Relaxed structures from a DFT study of anatase TiO2 with 1 Ba for Ti and 1 O vacancy in 16 formula units; lowest arrangement found, stress-free

They can include metastable forms, forms that only their symmetry keeps from distorting, and reference structures, such as a clean host or a free molecule. Many lattices were held, and may come from another functional. Learned potentials proposed many of the starting structures, and made any amorphous part.

A crystal, started in the anatase structure (1 Ba, 31 O and 15 Ti atoms), loosely relaxed in PBEsol with the lattice free:
47
Lattice="7.5979 -0.0028 0.1506 -0.0027 7.4988 0.0178 0.1874 0.0221 9.9376" pbc="T T T"
Ti 0.104 0.034 0.026
Ti 0.093 3.785 0.031
O 3.657 5.65 0.355
O 0.046 1.899 0.51
O 3.957 1.904 0.454
O 0.182 5.647 0.49
O 3.77 0.048 1.992
O 3.782 3.752 2.009
O 0.121 3.807 2.084
O 0.14 7.482 2.086
Ti 3.791 5.651 2.195
Ti 0.145 1.896 2.479
Ti 3.882 1.898 2.496
Ti 7.311 5.644 2.583
O 5.528 5.655 2.756
O 2.006 1.904 2.937
O 5.787 1.875 2.984
O 2.637 5.647 3.654
O 0.123 1.865 4.438
O 7.552 5.64 4.447
O 3.858 1.887 4.496
Ti 5.796 1.854 4.938
Ti 1.979 1.891 4.978
Ti 1.548 5.643 5.1
Ba 4.821 5.583 5.333
O 1.912 0.02 5.499
O 1.907 3.764 5.499
O 5.832 0.299 5.842
O 5.867 3.413 5.817
O 2.243 1.893 7.004
O 2.218 5.638 7.009
Ti 2.199 0.039 7.536
Ti 2.182 3.74 7.549
O 6.092 5.635 7.45
Ti 6.065 3.571 7.743
Ti 6.083 7.395 7.74
O 6.062 1.86 7.906
O 0.341 3.793 8.006
O 4.072 3.816 7.987
O 0.352 7.484 8.017
O 4.065 7.454 8.006
O 2.171 0.172 9.525
O 2.167 3.683 9.532
O 5.979 3.891 9.761
O 5.983 7.416 9.764
Ti 4.078 0.113 9.899
Ti 4.075 3.757 9.908

A crystal, started in the anatase structure (1 Ba, 31 O and 15 Ti atoms), relaxed in PBEsol with the lattice free:
47
Lattice="7.5404 0.0031 -0.0055 0.0031 7.632 0.131 -0.0069 0.1627 9.7041" pbc="T T T"
Ti 3.878 7.548 0.237
Ti 7.505 7.552 0.235
O 3.845 1.88 0.436
O 7.527 1.883 0.437
O 3.836 5.675 0.42
O 7.527 5.677 0.418
O 3.856 3.723 1.985
O 7.483 3.729 1.983
O 0.085 7.592 2.169
O 3.72 7.596 2.158
Ti 3.805 1.848 2.402
Ti 7.537 1.855 2.4
Ti 3.718 5.548 2.448
Ti 7.495 5.555 2.455
O 1.897 5.577 2.574
O 5.664 5.725 2.733
O 5.673 1.8 2.883
O 1.902 1.926 2.871
O 3.886 5.726 4.334
O 7.448 5.691 4.339
O 0.039 2.044 4.423
O 3.767 2.038 4.42
Ba 1.879 7.036 4.638
Ti 1.905 2.51 4.81
Ti 5.663 5.813 4.819
Ti 5.673 2.013 4.882
O 5.683 0.095 5.27
O 5.662 3.901 5.31
O 1.909 4.118 5.506
O 1.904 1.529 6.346
O 5.677 1.989 6.845
O 5.671 5.827 6.913
O 1.909 6.128 7.169
Ti 5.675 3.976 7.258
Ti 1.907 4.357 7.362
Ti 5.682 7.753 7.393
Ti 1.91 0.219 7.653
O 0.057 3.922 7.7
O 3.754 3.919 7.699
O 3.822 0.175 7.792
O 7.533 0.174 7.789
O 5.678 3.927 9.242
O 1.906 3.968 9.325
O 1.907 0.257 9.479
O 5.682 7.782 9.476
Ti 0.012 3.91 9.712
Ti 3.812 3.907 9.709

A crystal, started in the anatase structure (1 Ba, 31 O and 15 Ti atoms), relaxed in r2SCAN+rVV10 with the lattice free:
47
Lattice="7.5492 0.0031 -0.004 0.0031 7.6298 0.124 -0.0051 0.1543 9.6762" pbc="T T T"
Ti 3.882 7.541 0.228
Ti 7.512 7.544 0.226
O 3.851 1.874 0.43
O 7.531 1.876 0.43
O 3.833 5.669 0.409
O 7.541 5.672 0.408
O 3.884 3.721 1.981
O 7.47 3.726 1.977
O 0.099 7.586 2.161
O 3.712 7.59 2.152
Ti 3.809 1.849 2.395
Ti 7.547 1.854 2.392
Ti 3.73 5.542 2.447
Ti 7.516 5.547 2.452
O 1.9 5.556 2.562
O 5.673 5.742 2.722
O 1.904 1.957 2.847
O 5.68 1.792 2.872
O 3.888 5.709 4.329
O 7.459 5.672 4.332
O 0.047 2.022 4.418
O 3.764 2.012 4.416
Ba 1.88 7.055 4.628
Ti 1.907 2.524 4.797
Ti 5.67 5.81 4.797
Ti 5.679 2.01 4.865
O 5.668 3.887 5.281
O 5.696 7.715 5.373
O 1.913 4.139 5.458
O 1.906 1.596 6.377
O 5.685 1.981 6.828
O 5.679 5.816 6.893
Ti 5.682 3.953 7.234
O 1.914 6.117 7.159
Ti 1.911 4.343 7.326
Ti 5.69 7.729 7.363
Ti 1.914 0.229 7.629
O 0.059 3.911 7.664
O 3.76 3.907 7.665
O 3.827 0.169 7.762
O 7.544 0.166 7.759
O 5.685 3.914 9.212
O 1.909 3.948 9.296
O 1.91 0.252 9.449
O 5.69 7.758 9.449
Ti 0.013 3.896 9.674
Ti 3.816 3.894 9.674

A crystal, started in the anatase structure (BaTi15O31), relaxed in LDA with the lattice free:
{"group": "Pm", "cell": {"a": 7.551, "b": 7.484, "c": 9.602, "beta": 91.92}, "sites": [["Ba", "1a", 0.9139, 0, 0.5329], ["O", "1a", 0.0135, 0, 0.0228], ["O", "1a", 0.1978, 0, 0.3428], ["O", "1a", 0.2477, 0, 0.7081], ["O", "1a", 0.4978, 0, 0.0462], ["O", "1a", 0.5335, 0, 0.4443], ["O", "1a", 0.7256, 0, 0.7437], ["O", "1a", 0.7865, 0, 0.2705], ["O", "1b", 0.2285, 0.5, 0.7054], ["O", "1b", 0.2451, 0.5, 0.2969], ["O", "1b", 0.4938, 0.5, 0.054], ["O", "1b", 0.4986, 0.5, 0.4606], ["O", "1b", 0.747, 0.5, 0.727], ["O", "1b", 0.7478, 0.5, 0.2971], ["O", "1b", 0.9965, 0.5, 0.0372], ["O", "1b", 0.9997, 0.5, 0.4574], ["O", "2c", 0.0052, 0.2535, 0.1979], ["O", "2c", 0.2444, 0.257, 0.9584], ["O", "2c", 0.2556, 0.2462, 0.5466], ["O", "2c", 0.4834, 0.2607, 0.8013], ["O", "2c", 0.4957, 0.2454, 0.2144], ["O", "2c", 0.737, 0.2625, 0.5612], ["O", "2c", 0.7419, 0.2546, 0.9668], ["O", "2c", 0.9897, 0.2395, 0.7895], ["Ti", "1a", 0.0139, 0, 0.2116], ["Ti", "1a", 0.3208, 0, 0.5089], ["Ti", "1a", 0.552, 0, 0.2511], ["Ti", "1b", 0.253, 0.5, 0.5001], ["Ti", "1b", 0.4996, 0.5, 0.2583], ["Ti", "1b", 0.7519, 0.5, 0.5134], ["Ti", "1b", 0.9946, 0.5, 0.2512], ["Ti", "2c", 0.2368, 0.2523, 0.7548], ["Ti", "2c", 0.4921, 0.2515, 0.0066], ["Ti", "2c", 0.722, 0.2492, 0.7557], ["Ti", "2c", 0.99, 0.2592, 0.9891]]}
